Relaxed structures from a DFT study of Bi on Al's site at the top of the slip by 1/6[11-2] on (111) in Al (Fm-3m)

They can include metastable forms and reference structures, such as a clean host or a free molecule. Learned potentials proposed many of the starting structures, and made any amorphous part.

A guest at one site (Al119Bi), relaxed in r2SCAN with the slip held:
120
Lattice="8.4746 -4.8928 0 0 9.7857 0 -0.5367 1.3211 23.1766" pbc="T T T"
Al 5.65 -1.632 1.087
Al 1.412 0.815 1.086
Al 4.237 0.814 1.086
Al 7.064 0.815 1.087
Al 0.001 3.262 1.085
Al 2.824 3.263 1.086
Al 5.649 3.261 1.085
Al 1.412 5.71 1.086
Al 4.238 5.709 1.087
Al 7.061 5.709 1.086
Al 0 8.154 1.086
Al 2.825 8.155 1.085
Al 4.239 -0.818 3.377
Al 7.069 -0.819 3.377
Al -0.004 1.63 3.377
Al 2.824 1.631 3.377
Al 5.653 1.629 3.376
Al 1.412 4.081 3.377
Al 4.238 4.081 3.376
Al 7.055 4.073 3.376
Al 0.001 6.524 3.387
Al 2.825 6.532 3.377
Al 5.65 6.525 3.388
Al 1.409 8.968 3.377
Al 7.07 -2.451 5.692
Al 2.825 -0.004 5.666
Al 5.67 -0.012 5.662
Al 1.41 2.448 5.666
Al 4.237 2.447 5.664
Al 7.055 2.44 5.686
Al 0.01 4.888 5.69
Al 2.825 4.917 5.662
Al 5.64 4.89 5.687
Al 1.412 7.349 5.692
Al 4.238 7.35 5.69
Al -0.021 9.773 5.662
Al 1.352 0.781 7.904
Al 4.297 0.78 7.904
Al 2.824 3.331 7.904
Al 5.674 -1.638 7.994
Al 7.087 0.795 7.986
Al 0.023 3.249 8.018
Al 5.629 3.25 7.998
Al 1.419 5.732 7.994
Al 4.232 5.74 7.985
Al 7.038 5.692 7.986
Al -0.026 8.142 7.985
Al 2.825 8.181 8.018
Al 7.07 -0.823 10.335
Al -0.125 1.602 10.335
Al 5.779 1.627 10.319
Al 7.047 4.069 10.322
Al 4.298 4.192 10.319
Al 0.006 6.514 10.327
Al 2.822 6.534 10.335
Al 5.644 6.534 10.327
Al 1.325 8.877 10.336
Al 4.301 -0.904 10.356
Bi 2.837 1.637 10.373
Al 1.369 4.177 10.354
Al 7.955 -1.938 12.737
Al 6.525 0.498 12.741
Al 5.108 2.949 12.74
Al 7.931 2.95 12.731
Al 3.694 5.402 12.741
Al 6.521 5.394 12.731
Al 2.3 7.857 12.737
Al 5.132 -1.96 12.765
Al 0.856 0.495 12.773
Al 0.868 5.424 12.765
Al 3.734 0.45 12.902
Al 2.257 3.009 12.902
Al 7.932 -3.57 15.066
Al 3.703 -1.153 15.11
Al 6.526 -1.123 15.068
Al 2.281 1.316 15.106
Al 5.128 1.33 15.1
Al 7.932 1.328 15.067
Al 0.853 3.783 15.11
Al 3.716 3.777 15.1
Al 6.528 3.77 15.057
Al 2.29 6.214 15.068
Al 5.117 6.206 15.067
Al 0.874 8.653 15.066
Al 6.525 -2.757 17.372
Al 2.285 -0.315 17.384
Al 5.116 -0.311 17.379
Al 7.931 -0.304 17.383
Al 0.87 2.137 17.383
Al 3.7 2.136 17.383
Al 6.53 2.142 17.378
Al 2.288 4.587 17.379
Al 5.121 4.584 17.378
Al 7.939 4.583 17.368
Al 0.875 7.029 17.371
Al 3.702 7.021 17.383
Al 5.114 -1.942 19.675
Al 7.936 -1.94 19.674
Al 0.874 0.504 19.675
Al 3.701 0.504 19.675
Al 6.524 0.508 19.677
Al 2.287 2.953 19.674
Al 5.115 2.953 19.675
Al 7.939 2.953 19.675
Al 0.875 5.4 19.674
Al 3.702 5.397 19.677
Al 6.527 5.399 19.675
Al 2.288 7.843 19.675
Al 7.937 -3.572 21.968
Al 3.701 -1.126 21.966
Al 6.525 -1.126 21.967
Al 2.288 1.32 21.965
Al 5.114 1.321 21.968
Al 7.938 1.322 21.967
Al 0.875 3.768 21.966
Al 3.701 3.767 21.967
Al 6.526 3.768 21.967
Al 2.288 6.215 21.968
Al 5.113 6.214 21.967
Al 0.876 8.66 21.967

A guest at one site (Al119Bi), relaxed in r2SCAN with the slip held:
120
Lattice="8.4746 -4.8928 0 0 9.7857 0 -0.5367 1.3211 23.1766" pbc="T T T"
Al 5.657 -1.635 1.071
Al 1.412 0.816 1.072
Al 4.241 0.814 1.071
Al 7.063 0.816 1.083
Al 0 3.265 1.071
Al 2.826 3.265 1.071
Al 5.642 3.258 1.071
Al 1.413 5.716 1.071
Al 4.238 5.709 1.083
Al 7.058 5.707 1.072
Al -0.003 8.152 1.072
Al 2.827 8.152 1.071
Al 4.259 -0.828 3.352
Al 7.071 -0.818 3.382
Al -0.002 1.633 3.355
Al 2.827 1.632 3.354
Al 5.642 1.625 3.382
Al 1.413 4.103 3.352
Al 4.228 4.074 3.382
Al 7.04 4.064 3.352
Al -0.001 6.533 3.382
Al 2.827 6.532 3.382
Al 5.657 6.519 3.383
Al 1.413 8.967 3.355
Al 2.888 -0.035 5.588
Al 1.413 2.518 5.588
Al -0.063 9.75 5.588
Al 7.081 -2.455 5.705
Al 5.67 -0.016 5.688
Al 4.218 2.435 5.704
Al 7.04 2.435 5.685
Al 0.004 4.915 5.689
Al 2.821 4.918 5.687
Al 5.629 4.878 5.685
Al 4.259 7.331 5.689
Al 1.414 7.359 5.704
Al 5.648 -1.628 8.021
Bi 1.415 0.818 8.027
Al 4.354 0.815 8.024
Al 7.064 0.812 8.012
Al 5.649 3.261 8.008
Al -0.059 3.361 8.028
Al 2.883 3.364 8.024
Al 1.414 5.705 8.021
Al 4.235 5.711 8.012
Al 6.946 5.712 8.011
Al -0.055 8.052 8.012
Al 2.88 8.053 8.029
Al 5.687 1.649 10.349
Al 4.271 4.1 10.349
Al 7.08 4.088 10.32
Al 0 6.488 10.349
Al 5.619 6.541 10.348
Al 4.214 -0.797 10.351
Al 7.039 -0.815 10.373
Al 1.417 4.049 10.352
Al 2.814 6.503 10.373
Al -0.067 1.652 10.49
Al 2.901 1.675 10.49
Al 1.399 8.903 10.489
Al 5.113 -1.937 12.745
Al 6.522 0.517 12.749
Al 5.099 2.944 12.734
Al 7.94 2.956 12.726
Al 0.879 5.397 12.745
Al 3.71 5.389 12.749
Al 6.53 5.398 12.726
Al 7.924 -1.913 12.798
Al 0.888 0.512 12.798
Al 3.703 0.482 12.796
Al 2.27 2.966 12.796
Al 2.304 7.819 12.797
Al 6.526 3.768 15.049
Al 7.93 -3.572 15.073
Al 3.706 -1.132 15.082
Al 6.518 -1.119 15.074
Al 2.289 1.322 15.084
Al 5.116 1.326 15.065
Al 7.938 1.324 15.056
Al 0.872 3.776 15.082
Al 3.707 3.768 15.065
Al 2.29 6.204 15.073
Al 5.116 6.212 15.056
Al 0.872 8.654 15.074
Al 6.523 -2.755 17.363
Al 2.287 -0.313 17.368
Al 5.113 -0.307 17.369
Al 7.935 -0.305 17.365
Al 0.873 2.137 17.367
Al 3.704 2.138 17.365
Al 6.527 2.138 17.361
Al 2.291 4.582 17.369
Al 5.116 4.584 17.361
Al 7.935 4.581 17.362
Al 0.875 7.027 17.364
Al 3.703 7.025 17.366
Al 5.113 -1.941 19.661
Al 7.937 -1.94 19.66
Al 0.874 0.505 19.66
Al 3.701 0.505 19.662
Al 6.526 0.507 19.662
Al 2.289 2.951 19.661
Al 5.114 2.952 19.66
Al 7.938 2.952 19.66
Al 0.876 5.4 19.662
Al 3.701 5.398 19.662
Al 6.524 5.398 19.661
Al 2.289 7.844 19.66
Al 7.937 -3.572 21.954
Al 3.701 -1.127 21.954
Al 6.526 -1.125 21.952
Al 2.288 1.32 21.954
Al 5.115 1.321 21.954
Al 7.937 1.323 21.955
Al 0.875 3.769 21.954
Al 3.7 3.767 21.952
Al 6.525 3.766 21.953
Al 2.289 6.215 21.954
Al 5.112 6.214 21.954
Al 0.876 8.66 21.952

A guest at one site (Al119Bi), relaxed in r2SCAN with the slip held:
120
Lattice="8.4746 -4.8928 0 0 9.7857 0 -0.5367 1.3211 23.1766" pbc="T T T"
Al 1.412 0.813 1.049
Al 4.259 0.803 1.049
Al -0.002 3.263 1.049
Al 2.827 3.263 1.05
Al 1.413 5.734 1.049
Al 7.04 5.695 1.049
Al 5.658 -1.637 1.077
Al 7.071 0.812 1.077
Al 5.642 3.257 1.077
Al 4.229 5.705 1.078
Al -0.001 8.164 1.077
Al 2.826 8.164 1.077
Al -0.065 1.594 3.28
Al 2.889 1.595 3.279
Al 1.413 4.15 3.28
Al 4.261 -0.826 3.38
Al 7.081 -0.826 3.397
Al 5.671 1.615 3.38
Al 4.218 4.067 3.397
Al 7.039 4.067 3.38
Al 0.003 6.549 3.379
Al 2.822 6.55 3.379
Al 5.629 6.508 3.38
Al 1.413 8.991 3.397
Al 6.946 -2.445 5.715
Al 2.883 -0.101 5.715
Al 5.65 0.001 5.714
Bi 1.41 2.445 5.723
Al 4.353 2.447 5.713
Al 7.062 2.446 5.712
Al 5.65 4.893 5.713
Al -0.057 4.994 5.714
Al 2.883 4.992 5.712
Al 1.413 7.339 5.714
Al 4.237 7.339 5.712
Al -0.057 9.684 5.715
Al 5.626 -1.613 8.044
Al 4.217 0.826 8.028
Al 7.036 0.827 8.045
Al 5.672 3.278 8.044
Al 1.412 5.686 8.028
Al 4.262 5.72 8.044
Al 7.082 5.72 8.028
Al 0.004 8.125 8.045
Al 2.821 8.127 8.046
Al 1.414 0.737 8.155
Al -0.067 3.302 8.155
Al 2.894 3.301 8.154
Al 4.226 -0.811 10.357
Al 7.036 -0.805 10.393
Al -0.004 1.629 10.394
Al 2.827 1.631 10.394
Al 5.644 1.637 10.359
Al 1.414 4.08 10.393
Al 4.267 4.095 10.388
Al 7.072 4.081 10.353
Al -0.002 6.512 10.357
Al 2.827 6.516 10.359
Al 5.658 6.53 10.353
Al 1.408 8.941 10.393
Al 5.114 -1.941 12.739
Al 5.113 2.949 12.749
Al 7.938 2.952 12.739
Al 3.699 5.4 12.749
Al 6.525 5.398 12.74
Al 7.936 -1.937 12.758
Al 0.878 0.502 12.759
Al 3.704 0.5 12.751
Al 6.523 0.514 12.754
Al 2.286 2.951 12.759
Al 0.872 5.404 12.751
Al 2.294 7.838 12.754
Al 7.936 -3.573 15.055
Al 3.702 -1.127 15.056
Al 6.523 -1.124 15.055
Al 2.289 1.319 15.059
Al 5.113 1.322 15.058
Al 7.937 1.324 15.055
Al 0.875 3.769 15.059
Al 3.702 3.768 15.054
Al 6.526 3.768 15.053
Al 2.289 6.213 15.058
Al 5.113 6.215 15.053
Al 0.876 8.659 15.055
Al 7.937 4.582 17.35
Al 6.524 -2.757 17.351
Al 2.289 -0.311 17.351
Al 5.113 -0.31 17.351
Al 7.937 -0.309 17.35
Al 0.875 2.136 17.35
Al 3.701 2.137 17.352
Al 6.526 2.137 17.351
Al 2.289 4.583 17.351
Al 5.113 4.583 17.35
Al 0.876 7.031 17.352
Al 3.701 7.03 17.352
Al 5.112 -1.941 19.648
Al 7.937 -1.941 19.648
Al 0.876 0.506 19.646
Al 3.701 0.504 19.648
Al 6.526 0.506 19.647
Al 2.288 2.951 19.648
Al 5.114 2.952 19.649
Al 7.937 2.954 19.648
Al 0.875 5.4 19.648
Al 3.7 5.398 19.647
Al 6.525 5.397 19.647
Al 2.289 7.845 19.648
Al 7.935 -3.574 21.94
Al 6.522 -1.126 21.94
Al 2.291 1.318 21.94
Al 5.12 1.317 21.939
Al 7.937 1.325 21.94
Al 0.875 3.768 21.94
Al 3.704 3.766 21.94
Al 2.288 6.217 21.94
Al 5.106 6.21 21.938
Al 0.876 8.669 21.938
Al 3.701 -1.125 21.951
Al 6.526 3.768 21.951

A guest at one site (Al119Bi), relaxed in r2SCAN with the slip held:
120
Lattice="8.4746 -4.8928 0 0 9.7857 0 -0.5367 1.3211 23.1766" pbc="T T T"
Al 1.348 0.778 0.973
Al 4.302 0.779 0.972
Al 2.825 3.336 0.972
Al 5.673 -1.642 1.073
Al 7.084 0.8 1.074
Al 0.018 3.252 1.091
Al 5.631 3.251 1.091
Al 1.415 5.734 1.073
Al 4.235 5.735 1.073
Al 7.041 5.693 1.074
Al -0.024 8.144 1.074
Al 2.825 8.175 1.091
Al 8.358 -3.262 3.405
Al 4.295 -0.917 3.405
Al 7.061 -0.815 3.404
Bi 2.825 1.631 3.405
Al 5.767 1.632 3.404
Al 7.063 4.078 3.404
Al 1.354 4.178 3.403
Al 4.297 4.178 3.404
Al 0 6.524 3.404
Al 2.825 6.523 3.404
Al 5.65 6.524 3.404
Al 1.355 8.869 3.405
Al 7.041 -2.43 5.738
Al 5.63 0.011 5.721
Al 7.083 2.462 5.738
Al -0.024 4.903 5.738
Al 2.825 4.871 5.721
Al 5.674 4.903 5.738
Al 1.416 7.313 5.738
Al 4.234 7.313 5.739
Al 0.019 9.796 5.722
Al 2.824 -0.074 5.84
Al 1.347 2.483 5.841
Al 4.302 2.484 5.84
Al 5.641 -1.628 8.043
Al 7.055 0.821 8.043
Al 1.41 5.699 8.042
Al 4.238 5.699 8.043
Al 7.07 5.714 8.042
Al 0.009 8.158 8.042
Al 1.41 0.815 8.072
Al 4.24 0.814 8.073
Al -0.022 3.275 8.072
Al 2.825 3.265 8.072
Al 5.672 3.275 8.073
Al 2.825 8.129 8.072
Al 4.237 -0.819 10.367
Al 7.054 -0.812 10.367
Al -0.005 1.632 10.365
Al 2.825 1.631 10.369
Al 5.655 1.634 10.367
Al 1.409 4.079 10.366
Al 4.243 4.08 10.367
Al 7.07 4.082 10.366
Al 0 6.523 10.354
Al 2.824 6.515 10.367
Al 5.649 6.524 10.354
Al 1.412 8.966 10.366
Al 5.114 -1.943 12.739
Al 7.938 -1.939 12.738
Al 0.875 0.505 12.738
Al 3.701 0.504 12.741
Al 6.525 0.506 12.742
Al 2.287 2.953 12.74
Al 5.114 2.952 12.739
Al 7.938 2.95 12.738
Al 0.875 5.401 12.737
Al 3.701 5.398 12.742
Al 6.524 5.4 12.738
Al 2.29 7.845 12.739
Al 7.937 -3.572 15.044
Al 3.702 -1.126 15.043
Al 6.525 -1.126 15.044
Al 2.288 1.321 15.042
Al 5.114 1.321 15.045
Al 7.939 1.322 15.044
Al 0.875 3.768 15.043
Al 3.701 3.767 15.043
Al 6.525 3.767 15.043
Al 2.288 6.215 15.044
Al 5.113 6.214 15.044
Al 0.875 8.66 15.042
Al 6.525 -2.756 17.339
Al 2.288 -0.309 17.337
Al 5.114 -0.312 17.339
Al 7.939 -0.31 17.338
Al 0.875 2.136 17.339
Al 3.701 2.135 17.339
Al 6.527 2.137 17.34
Al 2.288 4.585 17.339
Al 5.113 4.583 17.338
Al 7.938 4.582 17.338
Al 0.875 7.031 17.339
Al 3.702 7.03 17.339
Al 5.113 -1.941 19.645
Al 7.934 -1.942 19.633
Al 0.872 0.504 19.633
Al 3.703 0.503 19.634
Al 6.533 0.502 19.633
Al 2.288 2.952 19.634
Al 5.117 2.95 19.633
Al 7.938 2.952 19.645
Al 0.875 5.402 19.634
Al 3.701 5.402 19.634
Al 6.518 5.394 19.633
Al 2.288 7.853 19.633
Al 7.916 -3.585 21.916
Al 3.701 -1.116 21.944
Al 6.533 -1.131 21.944
Al 2.288 1.318 21.917
Al 5.135 1.309 21.916
Al 7.947 1.317 21.945
Al 0.874 3.768 21.917
Al 3.703 3.769 21.917
Al 6.518 3.762 21.944
Al 2.289 6.24 21.916
Al 5.104 6.21 21.945
Al 0.875 8.67 21.944

A guest at one site (Al119Bi), relaxed in r2SCAN with the slip held:
120
Lattice="8.4746 -4.8928 0 0 9.7857 0 -0.5367 1.3211 23.1766" pbc="T T T"
Al 5.65 -1.631 1.098
Al 8.416 -1.53 1.098
Bi 1.414 0.816 1.102
Al 4.354 0.815 1.098
Al 7.062 0.816 1.099
Al 8.416 3.161 1.1
Al 5.649 3.262 1.099
Al 2.883 3.363 1.098
Al 1.412 5.708 1.098
Al 4.237 5.708 1.098
Al 6.946 5.708 1.099
Al 2.883 8.053 1.099
Al 4.219 -0.805 3.412
Al 7.038 -0.805 3.429
Al 5.672 1.647 3.428
Al 1.412 4.057 3.412
Al 4.261 4.088 3.428
Al 7.081 4.088 3.412
Al 0.003 6.497 3.429
Al 2.822 6.498 3.43
Al 5.628 6.54 3.429
Al -0.066 1.667 3.531
Al 2.891 1.669 3.531
Al 1.412 8.895 3.531
Al 5.642 0.005 5.735
Al 7.071 2.45 5.735
Al -0.001 4.884 5.735
Al 2.826 4.884 5.735
Al 5.657 4.898 5.735
Al 4.229 7.343 5.735
Al 7.04 -2.434 5.764
Al 2.827 -0.001 5.763
Al 1.412 2.45 5.763
Al 4.26 2.46 5.764
Al 1.412 7.313 5.764
Al -0.003 9.784 5.763
Al 5.642 -1.627 8.049
Al 1.412 0.815 8.049
Al 4.241 0.817 8.049
Al 7.062 0.815 8.037
Al -0.003 3.265 8.049
Al 2.829 3.264 8.049
Al 5.657 3.266 8.05
Al 1.412 5.7 8.049
Al 4.237 5.708 8.037
Al 7.058 5.71 8.049
Al -0.001 8.151 8.049
Al 2.826 8.151 8.049
Al 4.236 -0.815 10.353
Al 7.061 -0.814 10.351
Al 0 1.632 10.351
Al 2.826 1.631 10.352
Al 5.651 1.631 10.352
Al 1.412 4.077 10.353
Al 4.238 4.079 10.352
Al 7.063 4.078 10.353
Al -0.001 6.523 10.352
Al 2.826 6.522 10.351
Al 5.648 6.523 10.351
Al 1.413 8.969 10.351
Al 5.113 -1.941 12.726
Al 7.937 -1.94 12.725
Al 0.876 0.505 12.724
Al 3.701 0.505 12.727
Al 6.526 0.506 12.726
Al 2.289 2.952 12.726
Al 5.113 2.951 12.726
Al 7.937 2.952 12.725
Al 0.876 5.399 12.727
Al 3.7 5.399 12.726
Al 6.525 5.398 12.727
Al 2.289 7.844 12.725
Al 7.937 -3.572 15.031
Al 3.701 -1.127 15.031
Al 6.527 -1.126 15.03
Al 2.288 1.32 15.031
Al 5.114 1.321 15.031
Al 7.937 1.323 15.031
Al 0.875 3.769 15.03
Al 3.7 3.767 15.03
Al 6.525 3.766 15.03
Al 2.289 6.215 15.031
Al 5.112 6.214 15.031
Al 0.876 8.661 15.029
Al 6.522 -2.758 17.325
Al 2.291 -0.313 17.325
Al 5.12 -0.314 17.324
Al 7.937 -0.306 17.325
Al 0.876 2.137 17.324
Al 3.704 2.135 17.324
Al 6.526 2.137 17.336
Al 2.289 4.587 17.325
Al 5.106 4.579 17.323
Al 7.934 4.581 17.325
Al 0.876 7.037 17.324
Al 3.701 7.029 17.336
Al 5.121 -1.947 19.639
Al 7.936 -1.94 19.611
Al 0.876 0.502 19.611
Al 3.722 0.493 19.611
Al 6.534 0.502 19.639
Al 5.105 2.947 19.638
Al 2.291 2.953 19.611
Al 7.936 2.962 19.639
Al 0.876 5.424 19.611
Al 3.692 5.395 19.639
Al 6.503 5.385 19.611
Al 2.289 7.854 19.639
Al 2.352 1.285 21.841
Al 0.876 3.841 21.841
Al 7.874 6.177 21.842
Al 3.725 -1.136 21.941
Al 5.134 1.305 21.941
Al 7.941 1.347 21.94
Al 6.501 3.757 21.942
Al 2.285 6.24 21.941
Al 5.092 6.198 21.942
Al 6.544 -1.136 21.959
Al 3.682 3.757 21.958
Al 0.875 8.681 21.959
